Relaxed structures: amorphous Ge24Te40Se36

A learned potential made each cell by melting and quenching, and DFT then relaxed it at 0 K.

A cell of the glass, with its volume free (24 Ge, 36 Se and 40 Te atoms), relaxed in r2SCAN+rVV10:
100
Lattice="14.9299 0 0 0 14.9299 0 0 0 14.9299" pbc="T T T"
Ge 7.058 7.554 0.054
Te 1.418 1.059 0.157
Se 9.214 8.481 0.381
Se 2.244 10.988 0.503
Se 2.397 7.045 0.781
Te 8.858 2.759 0.861
Ge 1.044 9.006 1.037
Te 12.845 4.813 1.226
Ge 4.397 8.132 1.57
Te 13.256 12.209 1.707
Se 5.979 6.383 1.848
Te 8.391 13.438 2.09
Se 4.623 13.114 2.2
Te 12.323 0.738 2.513
Te 14.218 2.828 2.582
Ge 9.459 8.067 2.676
Ge 3.1 11.362 2.675
Ge 8.469 1.082 2.834
Se 11.772 8.495 2.917
Se 0.251 8.722 3.247
Te 4.014 3.398 3.32
Te 1.519 5.217 3.44
Se 9.156 5.82 3.407
Te 2.603 1.055 3.518
Se 4.01 9.348 3.582
Se 7.724 9.414 3.56
Ge 14.529 10.963 3.707
Te 6.489 12.67 3.912
Te 6.476 1.932 4.203
Se 1.555 12.261 4.237
Te 10.528 1.497 4.445
Se 11.668 4.998 4.547
Ge 12.116 7.372 5.013
Se 5.104 6.771 5.465
Ge 7.025 8.211 5.495
Ge 8.79 6.564 5.686
Te 12.171 13.466 5.699
Te 1.152 3.796 5.814
Te 13.198 10.767 5.962
Se 14.101 7.81 6.069
Te 0.275 14.886 6.104
Te 3.075 0.332 6.197
Te 13.128 3.816 6.334
Te 8.947 11.612 6.505
Te 7.874 14.166 6.515
Se 10.455 7.976 6.586
Te 8.318 4.244 6.679
Ge 5.922 5.217 7.132
Te 2.008 6.043 7.204
Se 4.473 3.321 7.294
Te 6.936 9.891 7.482
Ge 11.621 13.867 8.221
Te 9.584 0.507 8.413
Te 12.969 5.509 8.502
Te 6.14 1.942 8.622
Ge 0.261 14.241 8.639
Te 2.83 8.813 8.802
Se 0.592 11.908 8.996
Se 5.965 6.345 9.248
Se 11.553 11.741 9.316
Te 0.489 2.836 9.449
Se 13.175 0.145 9.587
Ge 2.063 4.906 9.574
Te 2.075 0.612 9.989
Te 9.047 4.858 10.03
Te 11.529 3.747 10.142
Se 4.385 12.616 10.277
Ge 4.406 5.039 10.501
Ge 13.653 11.559 10.46
Se 8.418 12.694 10.543
Se 13.464 9.171 10.692
Ge 3.842 10.345 10.662
Se 9.334 8.899 10.932
Se 0.597 6.2 11.031
Ge 2.324 7.783 11.173
Se 6.012 9.59 11.319
Te 5.323 2.773 11.366
Ge 6.382 11.919 11.438
Ge 9.348 6.685 11.887
Ge 11.466 9.005 11.974
Se 8.613 1.282 12.075
Se 4.143 6.642 12.248
Se 2.124 9.872 12.273
Ge 8.48 13.906 12.6
Te 14.375 12.737 12.702
Se 11.543 6.79 12.825
Se 7.498 5.971 13.248
Te 12.622 1.429 13.435
Te 13.544 4.016 13.594
Se 11.18 10.681 13.604
Se 6.598 12.836 13.625
Te 3.363 14.66 13.663
Ge 10.075 1.344 13.982
Te 1.722 3.567 13.997
Te 4.664 3.64 14.193
Se 14.365 8.749 14.248
Se 10.242 13.889 14.25
Ge 13.426 10.947 14.354
Se 5.408 9.274 14.7
Te 5.414 1.093 14.909

A cell of the glass, with its volume free (24 Ge, 36 Se and 40 Te atoms), relaxed in r2SCAN+rVV10:
100
Lattice="15.011 0 0 0 15.011 0 0 0 15.011" pbc="T T T"
Se 0.946 12.203 0.041
Se 5.795 10.183 0.367
Ge 10.869 5.838 0.715
Te 14.635 1.473 0.798
Se 10.343 8.145 0.912
Ge 15.003 10.259 1.009
Se 9.484 3.926 1.064
Ge 14.564 6.919 1.293
Se 4.674 6.613 1.708
Te 8.647 0.348 1.845
Te 6.099 2.8 1.83
Ge 2.842 5.111 1.921
Se 2.03 9.506 1.996
Te 3.399 2.561 2.263
Te 12.784 5.403 2.404
Se 13.14 10.646 2.457
Te 12.514 1.827 2.551
Te 5.535 12.771 2.639
Te 11.172 14.397 2.614
Te 8.566 10.644 3.108
Ge 0.857 7.819 3.193
Ge 9.659 8.305 3.17
Te 14.611 14.39 3.419
Se 8.419 6.318 3.546
Se 1.944 5.856 3.993
Te 9.314 1.629 4.234
Te 4.461 10.785 4.19
Te 7.051 3.401 4.389
Ge 14.178 10.964 4.563
Se 0.969 12.499 4.566
Te 6.096 14.476 4.81
Ge 6.865 10.447 5.086
Te 3.152 0.087 5.344
Te 0.369 1.463 5.27
Te 11.227 7.723 5.515
Te 0.008 8.689 5.487
Se 12.282 11.765 5.818
Ge 8.696 6.842 5.869
Te 7.442 12.65 6.437
Se 11.305 3.325 6.628
Te 6.835 8.444 6.721
Se 8.051 4.971 7.095
Ge 11.716 9.86 7.11
Te 14.039 0.157 7.281
Se 3.032 6.64 7.269
Se 14.188 5.783 7.36
Te 4.395 2.513 7.508
Te 7.118 1.599 7.622
Te 10.003 14.419 7.64
Se 1.536 2.927 7.696
Te 3.046 14.367 8.005
Ge 1.333 5.203 8.147
Ge 12.511 2.061 8.183
Te 1.907 11.896 8.153
Te 4.238 10.327 8.252
Se 9.735 10.42 8.312
Ge 9.816 4.005 8.617
Se 13.444 8.972 8.561
Se 10.843 6.265 9.168
Ge 10.491 12.49 9.279
Ge 13.033 5.496 9.428
Te 3.263 8.049 9.442
Se 11.002 0.813 9.543
Te 6.16 12.905 9.717
Te 13.02 12.809 9.81
Te 7.123 0.485 10.128
Se 13.329 3.239 10.084
Te 4.341 3.65 10.062
Se 6.246 5.342 10.199
Ge 13.193 10.335 10.496
Te 1.642 5.352 10.766
Te 14.259 6.761 11.329
Se 9.412 12.845 11.39
Se 11.365 9.466 11.775
Se 0.156 10.318 11.81
Se 4.151 0.509 11.891
Te 0.185 14.617 11.888
Se 6.871 10.085 11.976
Ge 5.084 13.316 12.036
Se 8.317 2.86 12.341
Ge 6.789 4.679 12.432
Se 3.407 11.674 12.45
Ge 10.834 11.55 12.782
Ge 14.685 12.331 13.036
Se 3.464 7.997 13.166
Ge 4.812 9.917 13.203
Se 11.609 1.768 13.331
Se 11.033 5.68 13.344
Te 4.485 4.082 13.535
Te 2.194 0.398 13.565
Te 13.705 3.169 13.821
Ge 10.08 3.516 13.782
Te 7.491 6.736 13.818
Se 6.673 13.6 13.819
Ge 7.341 11.328 13.944
Se 12.548 12.55 14.058
Ge 4.963 6.506 14.361
Se 14.046 8.542 14.644
Se 9.54 11.278 14.777
Te 1.194 5.392 14.93

A cell of the glass, with its volume free (24 Ge, 36 Se and 40 Te atoms), relaxed in r2SCAN+rVV10:
100
Lattice="14.8184 0 0 0 14.8184 0 0 0 14.8184" pbc="T T T"
Ge 1.703 2.064 0.002
Se 2.861 14.792 -0.001
Te 5.798 12.272 0.612
Te 1.199 11.423 0.656
Se 12.143 6.539 0.794
Te 0.88 8.599 1.104
Te 7.151 9.953 1.325
Te 10.428 14.458 1.507
Te 6.447 3.576 1.555
Te 1.456 5.793 2.212
Te 6.322 0.914 2.34
Te 0.934 2.666 2.435
Se 9.247 12.384 2.373
Se 10.179 8.759 2.683
Te 4.028 12.281 2.752
Se 0.236 0.159 3.023
Ge 8.812 0.977 3.141
Se 7.013 6.594 3.169
Se 13.017 11.286 3.203
Ge 10.716 10.917 3.607
Se 9.366 3.199 3.825
Se 12.391 5.563 4.194
Ge 14.777 6.08 4.293
Ge 8.449 8.155 4.281
Te 6.143 13.211 4.367
Se 4.031 4.471 4.508
Se 7.115 10.152 4.513
Se 3.316 1.22 4.676
Te 13.011 13.348 4.704
Ge 5.384 6.389 4.916
Se 4.256 8.49 5.047
Ge 1.522 14.498 4.979
Te 0.216 8.584 5.085
Se 2.041 12.203 5.187
Se 9.238 14.647 5.209
Se 12.632 1.864 5.302
Ge 11.73 7.932 5.407
Ge 10.266 1.922 5.668
Ge 5.007 0.173 5.941
Se 9.49 6.973 6.02
Se 10.415 10.647 6.011
Ge 12.906 4.077 6.07
Se 0.441 4.527 6.054
Se 6.602 1.924 6.326
Ge 5.058 3.701 6.527
Te 2.361 7.966 6.669
Ge 12.13 12.121 6.808
Se 6.248 5.698 7.059
Se 0.633 0.019 7.156
Te 6.825 10.127 7.203
Ge 1.656 12.617 7.652
Se 9.876 2.42 7.903
Te 7.206 12.689 7.864
Te 12.679 7.444 8.018
Te 11.325 4.728 8.058
Se 3.338 3.24 8.16
Te 14.033 10.885 8.167
Se 10.872 13.582 8.188
Te 4.624 13.827 8.26
Te 10.224 8.253 9.045
Se 13.005 1.52 9.5
Te 3.721 10.182 9.548
Te 0.552 4.409 9.818
Ge 12.257 14.136 10.04
Te 4.756 3.968 10.166
Te 7.466 1.062 10.306
Te 3.502 7.491 10.332
Te 14.142 12.413 10.516
Te 2.076 0.581 10.739
Te 7.923 12 10.853
Ge 14.68 2.185 11.025
Se 7.232 8.249 11.157
Te 5.173 11.671 11.339
Te 11.238 9.514 11.392
Ge 14.025 5.645 11.625
Te 9.73 1.493 11.761
Ge 4.011 2.104 11.873
Se 11.734 5.1 11.937
Te 14.372 8.253 11.874
Se 10.808 14.022 11.933
Se 7.557 4.329 12.271
Te 5.893 0.426 12.524
Ge 8.95 9.134 12.61
Te 2.255 7.711 12.788
Te 2.071 11.375 12.837
Ge 7.175 6.611 12.889
Ge 1.585 13.944 13.003
Se 8.363 11.312 13.352
Se 14.067 14.272 13.356
Ge 14.376 1.871 13.506
Se 3.147 3.527 13.591
Se 0.108 4.918 13.719
Ge 12.601 4.76 14.145
Se 8.974 7.381 14.23
Te 5.027 6.482 14.386
Te 11.84 10.363 14.513
Te 8.505 3.803 14.624
Ge 13.393 8.405 14.608
Se 12.329 2.441 14.664
Te 4.844 9.209 14.762

A cell of the glass, with its volume free (24 Ge, 36 Se and 40 Te atoms), relaxed in r2SCAN+rVV10:
100
Lattice="14.8222 0 0 0 14.8222 0 0 0 14.8222" pbc="T T T"
Te 5.319 1.537 0.002
Te 2.509 1.93 0.703
Te 4.688 5.565 0.98
Ge 11.623 5.081 1.059
Se 3.568 10.649 1.206
Ge 4.847 12.649 1.198
Se 6.981 4.772 1.783
Se 7.141 12.444 1.816
Te 0.599 14.299 1.797
Te 11.366 0.106 1.919
Se 13.244 3.627 2.089
Ge 6.097 2.612 2.258
Te 11.374 8.98 2.437
Ge 4.084 7.7 2.613
Se 6.456 8.553 2.881
Te 13.223 12.841 2.912
Se 4.187 14.159 2.92
Ge 2.547 3.103 3.011
Se 10.404 5.843 2.986
Se 7.776 1.098 3.125
Te 0.467 10.461 3.094
Se 1.62 5.327 3.175
Ge 11.643 2.315 3.295
Se 9.621 3.618 3.442
Ge 6.466 13.916 3.564
Te 13.603 8.376 3.912
Se 4.627 2.806 4.102
Te 10.089 12.493 4.132
Te 9.605 9.794 4.396
Se 0.953 2.124 4.558
Se 3.772 10.903 4.866
Se 4.02 6.895 4.991
Ge 6.218 7.639 4.996
Ge 0.718 4.409 5.188
Se 12.494 1.717 5.462
Ge 1.533 10.488 5.481
Se 13.269 5.147 5.572
Se 7.445 5.681 5.751
Te 7.045 12.69 5.807
Te 8.306 1.868 6.604
Ge 4.602 12.293 6.59
Se 3.516 14.406 6.642
Ge 10.681 0.768 6.681
Se 1.241 8.432 6.67
Te 11.113 13.011 6.708
Se 7.021 9.07 6.803
Se 0.308 11.945 6.895
Se 1.969 5.099 7.097
Ge 7.277 6.885 7.818
Se 4.461 2.861 7.967
Te 12.179 9.027 8.038
Ge 14.674 9.853 7.993
Te 13.208 5.143 8.097
Te 0.522 1.196 8.312
Ge 4.819 0.578 8.372
Ge 2.174 3.196 8.498
Te 9.495 5.762 8.615
Te 7.388 0.509 8.831
Ge 13.284 2.677 8.939
Te 4.433 10.982 8.851
Se 11.281 1.367 8.952
Te 5.009 6.469 9.095
Te 8.951 11.498 9.436
Te 13.209 12.61 9.685
Ge 11.421 10.714 9.891
Te 2.699 12.749 10.068
Se 0.688 10.027 10.227
Te 1.487 7.607 10.403
Te 7.622 9.167 10.475
Se 4.233 14.738 10.584
Se 2.229 4.051 10.748
Te 10.566 6.566 10.994
Se 13.067 3.28 11.246
Se 14.053 6.848 11.216
Te 11.844 14.256 11.44
Te 5.874 6.547 11.71
Ge 5.992 11.207 11.717
Te 7.228 4.052 11.918
Ge 0.478 2.997 11.985
Te 9.272 1.445 12.173
Se 4.276 9.501 12.352
Te 1.014 0.499 12.504
Te 11.428 9.994 12.48
Te 8.295 13.508 12.541
Ge 8.871 9.359 12.796
Ge 9.207 5.392 12.939
Se 1.073 11.648 13.065
Ge 14.485 6.358 13.512
Ge 3.307 11.138 13.717
Se 4.55 13.21 13.704
Se 7.564 11.072 13.816
Te 12.359 12.799 13.756
Se 0.518 4.202 14.057
Se 10.345 3.784 14.34
Te 8.425 7.391 14.449
Te 13.796 0.44 14.554
Te 8.297 0.549 14.637
Se 12.411 6.949 14.624
Te 14.583 10.038 14.564
Te 1.429 7.858 14.689

A cell of the glass, with its volume free (24 Ge, 36 Se and 40 Te atoms), relaxed in r2SCAN+rVV10:
100
Lattice="14.9977 0 0 0 14.9977 0 0 0 14.9977" pbc="T T T"
Ge 11.214 2.657 0.424
Se 1.954 10.519 0.618
Ge 1.851 12.916 0.629
Se 9.216 1.371 0.716
Te 3.33 6.173 0.751
Se 14.528 13.287 0.764
Ge 4.311 10.229 0.923
Se 13.125 1.422 1.075
Te 5.516 2.936 1.102
Se 5.351 12.377 1.094
Se 11.453 11.548 1.422
Ge 9.237 5.926 1.646
Te 11.608 4.868 1.71
Te 14.474 7.111 2.077
Te 9.43 8.49 2.095
Te 2.441 3.969 2.243
Te 13.524 10.286 2.305
Se 2.997 14.135 2.384
Te 1.107 0.848 2.958
Ge 8.688 0.762 2.967
Te 6.076 1.074 3.043
Te 5.507 5.044 2.959
Se 8.741 13.359 3.216
Ge 14.584 13.633 3.174
Te 2.118 8.63 3.33
Te 4.805 9.495 3.36
Ge 10.992 12.629 3.461
Te 0.165 4.869 3.606
Te 8.197 4.766 3.671
Se 12.502 14.387 4.035
Ge 12.464 9.427 4.545
Se 11.627 7.174 4.674
Te 1.26 12.381 4.728
Se 9.913 1.695 4.788
Se 10.766 10.963 5.16
Te 2.444 1.516 5.654
Te 2.416 7.135 5.693
Se 6.59 14.971 5.945
Te 7.359 10.77 5.991
Se 14.22 9.262 6.112
Te 6.133 3.859 6.448
Te 4.994 7.253 6.451
Ge 8.828 0.492 6.565
Se 3.858 12.895 6.559
Te 14.543 11.723 6.725
Ge 6.152 12.843 6.937
Ge 11.841 6.808 7.06
Te 0.284 1.797 7.222
Te 10.396 4.695 7.482
Te 14.22 5.729 7.545
Se 10.136 13.734 7.489
Ge 3.154 10.749 7.625
Te 4.586 2.173 8.049
Te 5.759 9.561 7.965
Se 11.122 8.862 8.096
Se 8.642 1.875 8.489
Se 0.473 14.525 8.509
Te 7.126 5.403 8.558
Te 2.904 4.14 8.969
Se 6.806 12.805 9.221
Ge 10.182 0.248 9.362
Se 12.21 1.489 9.498
Ge 4.793 5.75 9.828
Se 12.655 12.627 9.779
Se 3.797 7.948 9.896
Se 2.938 11.543 9.942
Ge 13.486 5.29 10.006
Ge 13.693 14.731 10.113
Te 10.869 5.109 10.162
Ge 10.35 8.652 10.356
Ge 4.776 12.918 10.466
Se 3.786 0.073 10.766
Se 14.806 3.512 10.915
Se 9.633 10.877 10.877
Se 14.228 7.356 10.987
Te 8.041 7.484 11.069
Te 8.905 14.53 11.524
Te 6.838 3.073 11.724
Ge 11.569 11.89 11.807
Ge 12.23 8.194 11.914
Se 14.455 0.138 12.317
Te 5.389 5.317 12.328
Ge 4.756 1.589 12.425
Te 2.889 8.033 12.374
Se 5.806 11.909 12.38
Ge 13.624 2.376 12.678
Se 11.25 2.692 12.99
Se 2.989 2.729 13.19
Te 13.079 10.288 13.173
Te 10.827 13.844 13.324
Se 11.454 6.487 13.375
Ge 9.151 7.123 13.413
Se 2.534 13.715 13.529
Se 6.07 0.339 14.035
Ge 4.844 13.331 13.977
Te 5.088 8.479 14.057
Se 8.113 5.362 14.62
Te 0.839 6.661 14.576
Te 8.751 9.404 14.579
Te 14.698 3.069 14.927

A cell of the glass, with its volume free (24 Ge, 36 Se and 40 Te atoms), relaxed in r2SCAN+rVV10:
100
Lattice="14.868 0 0 0 14.868 0 0 0 14.868" pbc="T T T"
Se 0.967 5.936 0.062
Ge 5.576 14.009 0.251
Te 5.018 1.668 0.62
Ge 12.044 8.646 0.592
Ge 1.996 13.274 0.689
Se 7.603 13.005 0.859
Ge 7.572 9.271 1.022
Te 12.242 3.098 1.145
Se 3.605 8.641 1.211
Se 13.595 10.294 1.437
Te 11.649 0.361 1.541
Ge 9.846 4.079 1.637
Ge 2.405 6.66 1.732
Se 4.089 12.884 1.692
Se 8.302 2.262 1.813
Te 12.456 6.437 1.969
Te 7.277 6.888 2.015
Se 10.569 12.455 2.307
Te 0.971 1.403 2.73
Te 0.437 13.565 2.739
Te 3.831 4.827 2.925
Te 6.885 11.01 2.894
Ge 9.807 1.122 3.25
Ge 12.176 10.945 3.193
Se 0.884 7.316 3.425
Se 10.696 9.164 3.721
Ge 9.571 4.41 4.11
Se 8.291 14.546 4.44
Te 3.665 1.084 4.54
Se 4.635 6.624 4.526
Te 2.361 10.167 4.475
Ge 9.717 12.679 4.538
Ge 12.379 6.535 4.592
Se 10.924 2.562 4.787
Se 7.351 3.973 4.88
Ge 2.521 7.634 5.113
Te 7.078 9.157 5.055
Te 14.409 1.161 5.193
Se 13.682 4.649 5.283
Te 13.331 11.864 5.346
Se 10.13 6.337 5.371
Ge 9.374 10.314 5.385
Se 11.552 13.662 5.717
Se 13.449 8.202 5.9
Te 3.896 11.928 5.891
Ge 1.845 0.423 6.253
Se 5.437 0.397 6.365
Ge 14.491 6.258 6.855
Se 1.962 6.419 7.108
Se 1.957 13.026 7.104
Ge 7.745 3.797 7.224
Se 10.637 9.845 7.371
Se 5.195 8.398 7.686
Se 7.362 11.964 8.02
Te 9.049 1.708 8.096
Te 13.317 1.613 8.178
Te 5.39 4.14 8.205
Ge 4.713 1.614 8.258
Te 8.862 5.912 8.304
Te 2.126 1.788 8.45
Te 11.237 3.403 8.565
Se 1.315 9.403 8.917
Ge 6.141 10.156 9.013
Ge 9.173 10.737 8.989
Te 13.322 6.061 9.159
Te 11.979 14.059 9.212
Se 4.581 7.339 9.735
Se 6.019 0.372 9.818
Se 7.926 9.13 10.217
Te 14.706 10.975 10.242
Ge 3.146 9.097 10.431
Se 4.468 11.096 10.394
Te 1.216 13.382 10.386
Te 7.852 5.113 10.784
Te 0.593 5.337 10.911
Te 10.531 11.906 10.898
Se 14.645 1.399 11.45
Se 3.241 2.436 11.448
Ge 12.578 0.165 11.589
Te 11.079 7.901 11.635
Te 10.428 5.159 11.816
Ge 5.136 1.143 11.89
Te 8.033 12.954 11.851
Te 10.523 1.568 12.248
Te 14.031 3.658 12.536
Se 2.269 8.543 12.533
Se 5.136 13.721 12.777
Ge 0.552 13.397 12.909
Se 13.028 13.347 13.229
Te 13.254 7.731 13.272
Te 2.687 4.447 13.356
Te 6.662 2.55 13.47
Se 4.897 5.833 13.497
Te 6.271 9.693 13.605
Te 9.414 14.389 13.839
Ge 4.223 8.096 13.862
Se 1.694 0.267 14.107
Se 1.4 11.508 14.092
Te 9.838 9.8 14.588
Te 8.743 5.749 14.825
